Relaxed structures from a DFT study of Ti on Ga's site in GaAl7N8 (Cm)

They can include metastable forms and reference structures, such as a clean host or a free molecule. Learned potentials proposed many of the starting structures, and made any amorphous part.

A periodic cell (Al28Ga3N32Ti, charge +1), relaxed in r2SCAN:
64
Lattice="-5.0094 -6.2314 -5.3961 5.0094 -6.2314 5.3961 -5.0098 -6.2314 5.3975" pbc="T T T"
Al -5.013 -7.795 -2.665
N -4.381 -9.35 -1.839
Al -2.487 -9.345 -1.804
N -4.413 -6.229 -1.806
Al -2.507 -6.23 -1.804
Al -2.486 -3.114 -1.803
N -6.93 -12.461 0.001
Al -5.006 -12.461 0.001
N -6.967 -9.345 -0.003
Ga -5.01 -9.348 -0.005
N -1.899 -9.343 -0.001
Al -5.002 -6.23 0
N -1.953 -6.23 -0.005
Ga -0.003 -6.23 -0.004
N -1.899 -3.116 0
Al -7.48 -10.895 0.91
N -4.391 -10.938 0.918
Al -2.504 -10.877 0.916
N 0.609 -10.87 0.918
N -4.393 -7.757 0.914
Al -2.499 -7.786 0.9
N 0.618 -7.816 0.925
Al -2.499 -4.674 0.901
N 0.618 -4.645 0.924
N 0.61 -1.59 0.918
N -6.907 -14.016 2.699
Al -5.002 -14.011 2.701
N -1.895 -14.023 2.701
N -6.907 -10.906 2.699
Al -5.002 -10.912 2.701
N -1.895 -10.898 2.7
Al -0.003 -10.895 2.731
Al -5.012 -7.813 2.677
N -1.898 -7.792 2.698
Al 0.006 -7.788 2.701
N -1.898 -4.668 2.699
Al 0.006 -4.671 2.7
N -4.415 -15.575 3.593
Al -2.51 -15.577 3.591
N -4.382 -12.462 3.559
Al -2.489 -12.46 3.599
N -4.416 -9.348 3.593
Al -2.511 -9.345 3.591
N 0.629 -9.34 3.558
N -4.386 -6.229 3.553
Al -2.456 -6.23 3.581
N 0.598 -6.229 3.601
Al 2.495 -6.23 3.564
Al -5.01 -15.543 5.384
N -1.897 -12.461 5.396
Al -5.01 -9.38 5.384
N -1.957 -9.346 5.393
Ga 0 -9.343 5.392
Ti -4.974 -6.23 5.392
N 3.102 -6.229 5.394
Al -2.499 -14.012 6.297
Al -2.499 -10.91 6.296
N 0.617 -10.934 6.309
Al -2.471 -7.796 6.306
N 0.619 -7.753 6.314
Al 2.506 -7.813 6.312
N -1.895 -14.016 8.095
N -1.895 -10.907 8.095
Al -0.003 -10.878 8.072

A periodic cell (Al28Ga3N32Ti, charge -1, atomic moments summing to 1.5 μB), relaxed in r2SCAN:
64
Lattice="-5.0094 -6.2314 -5.3961 5.0094 -6.2314 5.3961 -5.0098 -6.2314 5.3975" pbc="T T T"
Al -5.018 -7.819 -2.674
N -4.378 -9.367 -1.815
Al -2.488 -9.351 -1.799
N -4.423 -6.23 -1.806
Al -2.518 -6.229 -1.813
Al -2.486 -3.108 -1.799
N -6.965 -12.461 0.002
Al -5.015 -12.463 0.003
Ga -5.012 -9.363 -0.002
N -6.957 -9.338 -0.008
N -1.907 -9.337 0.001
Al -0.004 -9.32 0.012
Al -5.001 -6.229 -0.002
N -1.969 -6.232 -0.006
Ga -0.015 -6.229 -0.011
N -1.908 -3.123 0.002
Al -0.004 -3.139 0.011
Al -7.524 -10.875 0.926
N -4.4 -10.939 0.928
Al -2.481 -10.921 0.895
N -4.4 -7.773 0.887
Al -2.511 -7.795 0.903
N 0.613 -7.787 0.913
Al -2.51 -4.667 0.902
N 0.613 -4.672 0.914
N 0.646 -10.713 1.015
N 0.646 -1.746 1.016
N -6.894 -14.016 2.716
Al -4.999 -14.015 2.703
N -1.909 -14.03 2.714
N -6.892 -10.906 2.715
Al -4.998 -10.907 2.703
N -1.907 -10.891 2.713
Al -0.007 -10.872 2.722
Al -5.016 -7.789 2.666
N -1.879 -7.801 2.688
Al 0.016 -7.787 2.696
N -1.881 -4.659 2.689
Al 0.014 -4.671 2.696
N -4.343 -6.229 3.364
N -4.425 -15.58 3.594
Al -2.52 -15.588 3.593
N -4.38 -12.462 3.56
Al -2.485 -12.46 3.592
N -4.424 -9.342 3.595
Al -2.519 -9.334 3.593
N 0.633 -9.323 3.58
Al -2.492 -6.231 3.554
N 0.586 -6.228 3.595
Al 2.517 -6.23 3.614
N -1.897 -12.461 5.394
N -1.947 -9.352 5.388
Ga -0.002 -9.328 5.393
Ti -4.761 -6.23 5.39
N 3.023 -6.229 5.394
Al -2.508 -14.013 6.291
Al -2.508 -10.909 6.291
N 0.611 -10.917 6.284
Al -2.514 -7.816 6.322
N 0.61 -7.754 6.325
Al 2.53 -7.769 6.29
N -1.907 -14.019 8.081
N -1.908 -10.903 8.082
Al -0.008 -10.902 8.061

A periodic cell (Al28Ga3N32Ti, charge -3, atomic moments summing to 1.3 μB), relaxed in r2SCAN:
64
Lattice="-5.0094 -6.2314 -5.3961 5.0094 -6.2314 5.3961 -5.0098 -6.2314 5.3975" pbc="T T T"
Al -5.002 -7.782 -2.699
Al -7.517 -9.374 -1.821
N -4.395 -9.317 -1.796
Al -2.517 -9.32 -1.801
N -4.433 -6.23 -1.762
Al -2.532 -6.229 -1.785
Al -2.517 -3.139 -1.801
N -6.789 -12.461 0.043
Al -4.864 -12.461 0.003
N -6.974 -9.373 -0.029
Ga -5.033 -9.322 0.03
N -1.945 -9.325 0.011
N -1.991 -6.23 0.016
Ga -0.035 -6.23 -0.017
N -1.945 -3.134 0.011
N -2.174 -12.461 0.098
N 0.58 -7.835 0.847
N 0.58 -4.625 0.847
Al -7.508 -10.927 0.914
N -4.411 -10.895 0.948
Al -2.52 -10.887 0.924
Al -2.53 -7.782 0.949
Al -2.53 -4.677 0.949
N 0.66 -10.834 0.989
N -4.434 -7.747 0.973
N 0.66 -1.625 0.989
N -6.903 -13.991 2.728
Al -5.012 -14.032 2.709
N -1.895 -14.031 2.718
N -6.903 -10.931 2.728
Al -5.012 -10.89 2.71
N -1.895 -10.892 2.718
Al 0.007 -10.909 2.697
N -1.783 -7.829 2.678
Al 0.102 -7.815 2.671
N -1.783 -4.63 2.678
Al 0.102 -4.644 2.671
Al -5.094 -7.685 2.826
N -3.988 -6.23 3.42
N -4.389 -12.461 3.543
N -4.4 -15.569 3.571
Al -2.493 -12.461 3.581
N -4.4 -9.353 3.571
N 0.614 -9.374 3.6
Al -2.507 -9.317 3.575
Al -2.223 -6.23 3.594
N 0.62 -6.23 3.559
Al 2.716 -6.23 3.598
Al -5.033 -15.676 5.363
N -1.929 -12.461 5.388
Al -0.016 -12.461 5.442
Ga -0.023 -9.369 5.426
N -1.964 -9.318 5.367
Al -5.034 -9.246 5.363
Al -2.554 -14.052 6.247
Al -2.554 -10.871 6.247
Al -2.498 -7.764 6.311
N 0.598 -7.796 6.344
Al 2.489 -7.804 6.321
N 0.575 -10.944 6.369
N -2.031 -14.122 8.003
N -2.031 -10.801 8.003
Al -0.085 -11.006 8.223
Ti -0.059 -12.461 10.444

A periodic cell (Al28Ga3N32Ti, charge -3, atomic moments summing to 2.4 μB), relaxed in r2SCAN:
64
Lattice="-5.0094 -6.2314 -5.3961 5.0094 -6.2314 5.3961 -5.0098 -6.2314 5.3975" pbc="T T T"
Al -4.976 -7.785 -2.69
Al -7.503 -9.351 -1.818
N -4.382 -9.346 -1.81
Al -2.496 -9.341 -1.799
Al -2.517 -6.23 -1.781
Al -2.496 -3.118 -1.799
N -4.418 -6.23 -1.747
N -6.807 -12.461 0.006
N -2.332 -12.461 0.033
N -6.956 -9.357 -0.024
Ga -5.018 -9.332 0.018
N -1.949 -9.311 0.009
N -1.974 -6.229 0.02
Ga -0.014 -6.23 -0.004
N -1.948 -3.148 0.009
Al -7.479 -10.926 0.914
Al -2.514 -10.884 0.898
N -4.427 -7.764 0.95
Al -2.531 -7.782 0.935
N 0.591 -7.848 0.858
Al -2.532 -4.676 0.936
N 0.591 -4.612 0.858
N -4.425 -10.892 0.954
N 0.717 -10.824 1.028
N 0.717 -1.635 1.028
N -6.884 -14.001 2.735
Al -4.998 -14.024 2.718
N -1.874 -14.022 2.701
N -6.883 -10.921 2.735
Al -4.997 -10.899 2.718
N -1.874 -10.9 2.701
Al 0.034 -10.906 2.706
N -1.831 -7.82 2.687
Al 0.047 -7.812 2.657
N -1.831 -4.639 2.687
Al 0.047 -4.647 2.657
Al -5.034 -7.75 2.815
N -4.148 -6.23 3.339
N 0.591 -6.23 3.521
N -4.374 -15.547 3.578
N -4.371 -12.461 3.553
Al -2.476 -12.461 3.577
N -4.374 -9.375 3.578
Al -2.494 -9.339 3.579
N 0.627 -9.345 3.586
Al -2.367 -6.23 3.583
Al 2.552 -6.23 3.589
Al -5.032 -15.726 5.366
N -1.921 -12.461 5.387
Ga -0.009 -9.359 5.414
N -1.947 -9.334 5.372
Al -5.032 -9.197 5.366
Al 0.159 -6.23 5.386
Al -0.009 -12.461 5.452
Al -2.536 -14.043 6.261
Al -2.536 -10.879 6.261
N 0.583 -10.927 6.346
Al -2.469 -7.766 6.31
Al 2.495 -7.807 6.294
N 0.585 -7.799 6.351
N -1.958 -14.056 8.035
N -1.958 -10.867 8.035
Al -0.024 -10.941 8.211
Ti -0.17 -12.461 10.601

A periodic cell (Al28Ga3N32Ti, charge -2, atomic moments summing to 1.9 μB), relaxed in r2SCAN:
64
Lattice="-5.0094 -6.2314 -5.3961 5.0094 -6.2314 5.3961 -5.0098 -6.2314 5.3975" pbc="T T T"
Al -4.989 -7.784 -2.697
Al -7.508 -9.351 -1.809
N -4.382 -9.343 -1.816
Al -2.496 -9.344 -1.796
N -4.42 -6.23 -1.764
Al -2.521 -6.23 -1.787
Al -2.496 -3.115 -1.796
N -6.861 -12.461 0.005
N -6.965 -9.358 -0.011
Ga -5.02 -9.341 0.01
N -1.933 -9.334 0.011
N -1.973 -6.23 0.015
Ga -0.014 -6.23 -0.005
N -1.934 -3.125 0.011
N -2.156 -12.461 0.066
Al -7.51 -10.917 0.919
N -4.419 -10.915 0.942
Al -2.521 -10.891 0.922
N -4.416 -7.768 0.939
Al -2.518 -7.791 0.926
N 0.599 -7.833 0.875
Al -2.518 -4.668 0.926
N 0.599 -4.626 0.875
N 0.667 -10.83 0.993
N 0.667 -1.63 0.993
N -6.896 -14.005 2.726
Al -5.005 -14.018 2.712
N -1.885 -14.025 2.714
N -6.896 -10.917 2.726
Al -5.004 -10.904 2.712
N -1.885 -10.897 2.714
Al 0.021 -10.907 2.7
N -1.836 -7.817 2.688
Al 0.049 -7.807 2.671
Al 0.049 -4.652 2.671
N -1.836 -4.642 2.688
Al -5.031 -7.771 2.768
N -4.168 -6.23 3.356
N -4.388 -15.552 3.578
N -4.378 -12.461 3.554
Al -2.481 -12.461 3.588
N -4.388 -9.371 3.579
Al -2.498 -9.339 3.588
N 0.627 -9.348 3.58
Al -2.362 -6.23 3.568
N 0.601 -6.23 3.559
Al 2.563 -6.229 3.62
Al -5.023 -15.669 5.376
N -1.913 -12.461 5.394
Al -0.001 -12.461 5.435
Ga -0.011 -9.351 5.407
Al -5.023 -9.253 5.376
N -1.955 -9.333 5.385
Al 0.08 -6.23 5.392
Al -2.526 -14.032 6.274
Al -2.526 -10.89 6.274
N 0.593 -10.923 6.336
Al -2.5 -7.774 6.315
N 0.59 -7.777 6.338
Al 2.488 -7.799 6.319
N -1.944 -14.043 8.055
N -1.944 -10.879 8.055
Al -0.022 -10.92 8.164
Ti -0.073 -12.461 10.526

A periodic cell (Al28Ga3N32Ti, atomic moments summing to 0.9 μB), relaxed in r2SCAN:
64
Lattice="-5.0094 -6.2314 -5.3961 5.0094 -6.2314 5.3961 -5.0098 -6.2314 5.3975" pbc="T T T"
Al -5.011 -7.813 -2.677
N -4.378 -9.36 -1.831
Al -2.485 -9.352 -1.8
N -4.419 -6.23 -1.819
Al -2.513 -6.23 -1.808
Al -2.485 -3.107 -1.8
Ti -9.913 -12.461 0.039
N -6.954 -12.461 0.005
Al -5.015 -12.461 0.002
N -1.973 -12.461 0.012
N -6.961 -9.337 -0.005
Ga -5.01 -9.35 -0.004
N -1.902 -9.344 0.002
Al -4.999 -6.23 -0.007
N -1.958 -6.23 -0.007
N -1.902 -3.116 0.002
Al -7.496 -10.88 0.918
N -4.405 -10.936 0.922
Al -2.505 -10.904 0.907
N 0.628 -10.787 0.949
N -4.393 -7.761 0.901
Al -2.503 -7.791 0.899
N 0.619 -7.8 0.919
Al -2.502 -4.669 0.899
N 0.619 -4.66 0.919
N 0.628 -1.673 0.949
N -6.904 -14.018 2.707
Al -5.003 -14.015 2.701
N -1.898 -14.027 2.703
N -6.904 -10.905 2.707
Al -5.004 -10.907 2.701
N -1.899 -10.895 2.703
Al -0.002 -10.878 2.72
Al -5.007 -7.787 2.678
N -1.888 -7.798 2.692
Al 0.011 -7.784 2.698
N -1.888 -4.661 2.692
Al 0.011 -4.675 2.698
N -4.352 -6.23 3.474
N -4.418 -15.576 3.59
Al -2.512 -15.579 3.59
N -4.381 -12.461 3.555
Al -2.485 -12.461 3.593
N -4.418 -9.345 3.59
Al -2.512 -9.342 3.59
N 0.632 -9.33 3.565
Al -2.474 -6.229 3.565
N 0.59 -6.23 3.6
Al 2.509 -6.229 3.602
Al -5.01 -15.538 5.391
Ga -5.015 -12.461 5.389
N -1.894 -12.461 5.393
Al -5.01 -9.384 5.39
N -1.952 -9.354 5.391
Ga 0 -9.342 5.392
Al -2.499 -14.008 6.299
Al -2.498 -10.914 6.299
N 0.616 -10.93 6.298
Al -2.486 -7.812 6.313
N 0.604 -7.755 6.318
Al 2.504 -7.787 6.303
N -1.897 -14.014 8.094
N -1.896 -10.908 8.094
Al 0.002 -10.904 8.075

A periodic cell (Al56Ga7N64Ti, charge +1), relaxed in r2SCAN:
128
Lattice="-10.0192 -6.2314 0.0014 10.0192 -6.2314 -0.0014 -0.0004 -6.2314 10.7936" pbc="T T T"
N -1.898 -9.347 0.003
N 3.053 -9.344 -0.001
N -6.932 -6.232 0.003
Al -5.002 -6.231 0.002
N -1.963 -6.232 -0.001
N 3.11 -6.231 0.002
Al 5.013 -6.231 0.001
N -1.898 -3.116 0.003
N 3.052 -3.119 -0.001
Al -2.499 -10.883 0.919
N 0.615 -10.879 0.921
Al 2.545 -10.896 0.915
Al -7.474 -7.799 0.916
N -4.402 -7.757 0.924
Al -2.506 -7.789 0.911
N 0.616 -7.818 0.925
Al 2.51 -7.781 0.909
N 5.638 -7.751 0.921
Al 7.52 -7.812 0.918
N -4.403 -4.705 0.923
Al -2.506 -4.675 0.91
Al 2.51 -4.682 0.909
N 5.638 -4.711 0.92
N 0.616 -4.644 0.925
N 0.615 -1.583 0.922
Al 0 -14.028 2.735
Al -5.003 -10.908 2.704
N -1.891 -10.902 2.702
Al 0 -10.898 2.735
N 3.11 -10.909 2.703
N -6.91 -7.786 2.704
Al -5.004 -7.788 2.707
N -1.899 -7.794 2.702
Al 0.001 -7.787 2.703
N 3.117 -7.785 2.699
Al 5.016 -7.786 2.703
N 8.128 -7.794 2.701
Al -5.004 -4.675 2.707
N -1.899 -4.67 2.701
Al 0 -4.676 2.703
N 3.117 -4.679 2.699
Al -2.489 -12.463 3.604
N 0.595 -12.463 3.599
Al 2.502 -12.463 3.6
Al -7.491 -9.353 3.601
Al 7.503 -9.352 3.596
N -4.417 -9.347 3.598
Al -2.516 -9.343 3.597
N 0.63 -9.343 3.56
Al 2.528 -9.342 3.599
N 5.602 -9.347 3.597
N -4.386 -6.231 3.563
Al -2.49 -6.232 3.599
N 0.594 -6.232 3.596
Al 2.499 -6.232 3.592
N 5.64 -6.231 3.56
N 0.63 -3.12 3.56
N -1.901 -12.463 5.4
Al 0.004 -12.462 5.406
N 3.052 -12.463 5.396
Ga 5.006 -12.462 5.398
N -6.912 -9.346 5.401
Al -5.005 -9.347 5.4
N -1.957 -9.347 5.395
Ga -0.005 -9.349 5.397
N 3.107 -9.348 5.399
Al 5.014 -9.346 5.399
N 8.062 -9.347 5.394
Ga 10.015 -9.344 5.396
N -1.902 -6.231 5.401
Al 0.004 -6.231 5.393
N 3.053 -6.232 5.394
Ga 5.007 -6.231 5.395
Al -2.502 -14.017 6.304
N 0.616 -13.989 6.322
Al 2.511 -14.023 6.305
Al -7.507 -10.901 6.299
N -4.396 -10.872 6.321
Al -2.503 -10.908 6.303
N 0.616 -10.936 6.322
Al 2.511 -10.902 6.305
N 5.624 -10.872 6.321
Al 7.515 -10.908 6.297
N -4.395 -7.821 6.322
Al -2.505 -7.786 6.298
N 0.617 -7.756 6.317
Al 2.512 -7.793 6.297
N 5.624 -7.821 6.32
N 0.617 -4.707 6.316
Al -0.001 -17.112 8.076
N -1.899 -14.017 8.099
Al 0 -14.013 8.096
N 3.116 -14.023 8.1
N -6.911 -10.899 8.098
Al -5.005 -10.901 8.096
N -1.899 -10.909 8.099
Al 0 -10.912 8.096
N 3.115 -10.903 8.1
Al 5.014 -10.902 8.098
N 8.127 -10.909 8.097
Al -5.005 -7.791 8.099
N -1.893 -7.785 8.098
Al -0.001 -7.812 8.076
N 3.109 -7.795 8.097
Al 5.015 -7.792 8.095
Al -2.491 -15.574 8.992
N 0.596 -15.579 8.995
Al 2.503 -15.573 8.988
Al -7.462 -12.463 8.98
N -4.425 -12.463 8.997
Al -2.515 -12.463 8.989
N 0.626 -12.463 8.959
Al 2.522 -12.463 8.994
N 5.614 -12.462 9
Al 7.506 -12.463 8.967
Al -2.491 -9.351 8.991
Al 2.503 -9.352 8.988
N -4.383 -9.347 8.959
N 0.595 -9.347 8.995
N 5.636 -9.347 8.957
N 0.624 -6.231 8.963
Al 0.001 -15.547 10.785
Ti -9.972 -12.463 10.794
Ga -0.009 -12.463 10.79
N 8.134 -12.463 10.791
Al 0 -9.378 10.786
Ga 5.012 -9.351 10.79
Ga -5.007 -9.342 10.791

A periodic cell (Al56Ga7N64Ti, charge -1, atomic moments summing to 1.5 μB), relaxed in r2SCAN:
128
Lattice="-10.0192 -6.2314 0.0014 10.0192 -6.2314 -0.0014 -0.0004 -6.2314 10.7936" pbc="T T T"
N -1.909 -9.333 0.003
Al -0.001 -9.321 0.019
Ga 5.016 -9.339 -0.002
N -6.976 -6.232 0.003
Al -5.047 -6.231 0.003
N 3.129 -6.232 -0.001
Al 5.05 -6.231 0.003
N -1.909 -3.131 0.003
Al -0.001 -3.143 0.019
Ga 5.015 -3.123 -0.002
Al -2.469 -10.924 0.896
Al 2.496 -10.873 0.927
Al -7.524 -7.822 0.928
Al -2.512 -7.79 0.905
N 0.621 -7.791 0.922
Al 2.514 -7.781 0.902
N 5.635 -7.765 0.93
Al 7.55 -7.771 0.895
N -4.409 -7.749 0.923
N -4.409 -4.713 0.922
Al -2.512 -4.674 0.905
N 0.621 -4.672 0.923
Al 2.514 -4.682 0.902
N 5.635 -4.697 0.93
N 0.649 -10.721 1.012
N 0.649 -1.742 1.012
Al -5.002 -10.905 2.699
N -1.902 -10.898 2.714
Al -0.003 -10.88 2.718
N 3.128 -10.909 2.716
N -6.892 -7.786 2.717
Al -5.003 -7.786 2.707
N -1.899 -7.794 2.699
Al 0.008 -7.792 2.7
N 3.112 -7.788 2.703
Al 5.017 -7.789 2.698
N 8.118 -7.797 2.712
Al -5.003 -4.677 2.707
N -1.899 -4.67 2.699
Al 0.008 -4.671 2.7
N 3.113 -4.676 2.703
Al -0.003 -1.584 2.718
Al -2.485 -12.463 3.594
N 0.591 -12.463 3.599
Al 2.494 -12.463 3.589
Al -7.5 -9.346 3.603
N -4.416 -9.346 3.6
Al -2.513 -9.349 3.594
N 0.627 -9.333 3.587
Al 2.519 -9.349 3.602
N 5.604 -9.348 3.599
Al 7.506 -9.346 3.592
N -4.372 -6.231 3.563
Al -2.477 -6.232 3.6
N 0.593 -6.232 3.598
Al 2.497 -6.232 3.594
N 5.634 -6.231 3.562
N 0.627 -3.131 3.588
N -1.9 -12.463 5.401
Al 0.008 -12.463 5.397
N 3.053 -12.463 5.395
N -1.962 -9.35 5.397
N 3.114 -9.351 5.402
N -6.905 -9.343 5.403
Al -5.002 -9.346 5.399
Ga -0.007 -9.348 5.399
Al 5.018 -9.347 5.398
N 8.058 -9.345 5.396
Ga 10.013 -9.345 5.397
Ga -5.012 -6.231 5.395
N -1.9 -6.231 5.402
Al 0.011 -6.231 5.401
N 3.051 -6.232 5.398
Ga 5.006 -6.231 5.396
Al -2.5 -14.016 6.304
N 0.613 -13.986 6.323
Al 2.508 -14.023 6.305
Al -7.514 -10.896 6.305
N -4.392 -10.873 6.321
Al -2.5 -10.91 6.304
N 0.613 -10.939 6.323
Al 2.508 -10.903 6.305
N 5.623 -10.872 6.318
Al 7.517 -10.908 6.304
N -4.397 -7.821 6.319
Al -2.503 -7.786 6.305
N 0.617 -7.773 6.297
Al 2.505 -7.798 6.303
N 5.627 -7.82 6.32
N 0.617 -4.69 6.296
N -1.897 -14.013 8.099
Al 0.006 -14.019 8.102
N 3.114 -14.026 8.097
N -6.89 -10.889 8.091
Al -5.003 -10.897 8.1
N -1.897 -10.914 8.099
Al 0.006 -10.907 8.102
N 3.114 -10.9 8.097
Al 5.017 -10.906 8.1
N 8.118 -10.902 8.088
Al -5.001 -7.788 8.101
N -1.902 -7.793 8.089
Al -0.003 -7.787 8.07
N 3.129 -7.806 8.09
Al 5.017 -7.797 8.098
Al -0.003 -4.676 8.07
N 0.667 -6.232 8.783
Al -2.481 -15.583 8.996
N 0.589 -15.579 8.996
Al 2.495 -15.582 8.994
Al -7.506 -12.463 8.954
N -4.428 -12.463 9
Al -2.521 -12.463 8.994
N 0.631 -12.463 8.958
Al 2.532 -12.463 8.995
N 5.607 -12.463 8.984
Al 7.535 -12.463 9.013
N -4.375 -9.346 8.956
Al -2.48 -9.344 8.996
N 0.588 -9.347 8.996
Al 2.495 -9.343 8.993
N 5.644 -9.348 8.955
N 3.07 -15.568 10.785
Ti -9.786 -12.463 10.792
N -1.962 -12.463 10.79
Ga -0.006 -12.463 10.792
N 8.037 -12.463 10.79
N 3.07 -9.359 10.785

A periodic cell (Al56Ga7N64Ti, atomic moments summing to 0.8 μB), relaxed in r2SCAN:
128
Lattice="-10.0192 -6.2314 0.0014 10.0192 -6.2314 -0.0014 -0.0004 -6.2314 10.7936" pbc="T T T"
N -1.908 -9.343 0.004
Ti -9.907 -6.243 0.035
N -6.961 -6.232 0.005
Al -5.028 -6.232 0.003
N 3.116 -6.231 -0.001
Al 5.028 -6.231 0.002
N 8.066 -6.239 0.016
Al -0.005 -3.154 -0.001
N -1.909 -3.125 0.005
Al -2.494 -10.911 0.913
Al 2.519 -10.88 0.919
N 0.63 -10.795 0.943
Al -7.503 -7.814 0.921
N -4.41 -7.753 0.923
Al -2.513 -7.792 0.908
N 0.616 -7.802 0.922
Al 2.51 -7.78 0.905
N 5.625 -7.761 0.927
Al 7.519 -7.792 0.913
N -4.411 -4.71 0.923
Al -2.514 -4.676 0.908
N 0.615 -4.66 0.924
Al 2.509 -4.684 0.905
N 5.628 -4.702 0.926
N 0.621 -1.669 0.953
Al -5.006 -10.906 2.702
N -1.895 -10.899 2.71
Al 0.001 -10.885 2.713
N 3.114 -10.908 2.707
N -6.907 -7.787 2.708
Al -5.008 -7.788 2.707
N -1.902 -7.793 2.7
Al 0.001 -7.788 2.7
N 3.111 -7.786 2.701
Al 5.012 -7.788 2.702
N 8.122 -7.799 2.71
Al -5.007 -4.676 2.707
N -1.903 -4.672 2.701
Al 0 -4.676 2.702
N 3.112 -4.678 2.701
Al -0.003 -1.578 2.724
Al -2.487 -12.463 3.599
N 0.591 -12.462 3.589
Al 2.497 -12.463 3.593
Al -7.498 -9.351 3.603
Al 7.503 -9.351 3.597
N -4.418 -9.346 3.599
Al -2.515 -9.346 3.597
N 0.626 -9.338 3.569
Al 2.522 -9.344 3.601
N 5.601 -9.349 3.598
N -4.384 -6.232 3.563
Al -2.487 -6.233 3.601
N 0.591 -6.232 3.599
Al 2.495 -6.232 3.594
N 5.636 -6.231 3.56
N 0.626 -3.127 3.571
N -1.901 -12.463 5.4
Al 0.004 -12.46 5.396
N 3.052 -12.462 5.393
Ga 5.006 -12.462 5.398
N -6.909 -9.344 5.401
Al -5.003 -9.346 5.4
N -1.959 -9.346 5.398
Ga -0.006 -9.345 5.397
N 3.109 -9.35 5.4
Al 5.015 -9.347 5.399
N 8.059 -9.348 5.398
Ga 10.013 -9.346 5.397
N -1.903 -6.231 5.403
Al 0.006 -6.23 5.399
N 3.053 -6.231 5.396
Ga 5.007 -6.23 5.395
Al -2.503 -14.017 6.303
N 0.613 -13.985 6.317
Al 2.508 -14.022 6.303
Al -7.511 -10.898 6.302
N -4.393 -10.872 6.321
Al -2.501 -10.908 6.303
N 0.613 -10.937 6.318
Al 2.508 -10.902 6.304
N 5.623 -10.872 6.321
Al 7.516 -10.91 6.307
N -4.396 -7.821 6.321
Al -2.502 -7.785 6.308
N 0.617 -7.762 6.31
Al 2.509 -7.795 6.3
N 5.625 -7.82 6.319
N 0.616 -4.697 6.307
N -1.901 -14.015 8.098
Al 0.001 -14.014 8.095
N 3.113 -14.023 8.096
N -6.898 -10.892 8.094
Al -5.003 -10.898 8.097
N -1.9 -10.911 8.098
Al 0.001 -10.906 8.095
N 3.113 -10.902 8.097
Al 5.015 -10.906 8.1
N 8.122 -10.909 8.1
Al -5.004 -7.788 8.101
N -1.894 -7.787 8.099
Al 0.004 -7.783 8.083
N 3.119 -7.801 8.093
Al 5.015 -7.795 8.096
Al 0.001 -4.671 8.08
N 0.656 -6.222 8.887
Al -2.487 -15.58 8.995
N 0.59 -15.574 8.991
Al 2.497 -15.575 8.988
Al -7.486 -12.461 8.964
N -4.429 -12.462 8.999
Al -2.52 -12.463 8.991
N 0.626 -12.461 8.955
Al 2.525 -12.462 8.993
N 5.609 -12.462 8.993
Al 7.524 -12.466 9.007
N -4.38 -9.345 8.957
Al -2.485 -9.346 8.994
N 0.591 -9.346 8.993
Al 2.497 -9.349 8.988
N 5.638 -9.348 8.956
N 3.059 -15.57 10.787
Ga 5.01 -15.573 10.789
Al -0.004 -15.543 10.792
N -1.967 -12.465 10.792
Ga -0.011 -12.463 10.788
N 3.056 -9.355 10.789
Ga 5.01 -9.353 10.79

A periodic cell (Al28Ga3N32Ti, charge -1, atomic moments summing to 1.4 μB), relaxed in r2SCAN:
64
Lattice="-5.0094 -6.2314 -5.3961 5.0094 -6.2314 5.3961 -5.0098 -6.2314 5.3975" pbc="T T T"
Al -4.96 -7.808 -2.623
Al -7.479 -9.355 -1.789
N -4.337 -9.37 -1.778
Al -2.446 -9.355 -1.772
N -4.373 -6.231 -1.759
Al -2.471 -6.237 -1.78
Al -2.442 -3.117 -1.786
N -6.895 -12.474 0.017
Al -4.963 -12.466 0.013
N -1.998 -12.46 0.003
N -6.925 -9.352 0.011
Ga -4.975 -9.356 0.041
N -1.859 -9.35 0.026
Al -4.958 -6.239 0.037
N -1.919 -6.24 0.021
N -1.875 -3.129 0.017
Al -7.486 -10.906 0.933
N -4.363 -10.947 0.943
Al -2.454 -10.912 0.921
Al -2.469 -7.801 0.929
N 0.657 -7.804 0.922
Al -2.458 -4.671 0.914
N 0.646 -4.628 0.914
N 0.677 -10.825 0.976
N -4.363 -7.772 0.96
N 0.727 -1.694 1.087
N -6.844 -14.023 2.746
Al -4.954 -14.017 2.727
N -1.858 -14.031 2.722
N -6.855 -10.921 2.726
Al -4.956 -10.926 2.718
N -1.84 -10.912 2.718
Al 0.06 -10.906 2.709
N -1.837 -7.805 2.712
Al 0.057 -7.797 2.7
N -1.836 -4.656 2.702
Al 0.057 -4.659 2.699
Al -4.971 -7.795 2.777
N -4.274 -6.165 3.408
N -4.374 -15.574 3.612
N -4.331 -12.471 3.578
Al -2.437 -12.465 3.61
N -4.339 -9.393 3.586
Al -2.456 -9.359 3.602
N 0.674 -9.339 3.574
Al -2.412 -6.227 3.577
N 0.615 -6.23 3.596
Al 2.525 -6.247 3.602
Ti -4.911 -6.384 5.282
Al -4.958 -15.586 5.431
Ga -4.974 -12.451 5.41
N -1.857 -12.462 5.415
N -1.898 -9.356 5.404
Al -4.965 -9.269 5.386
Ga 0.048 -9.338 5.395
Al -2.464 -14.021 6.306
Al -2.476 -10.905 6.308
N 0.657 -10.919 6.301
Al -2.442 -7.816 6.347
N 0.646 -7.76 6.34
Al 2.552 -7.793 6.301
N -1.874 -14.026 8.092
N -1.864 -10.908 8.104
Al 0.039 -10.864 8.062
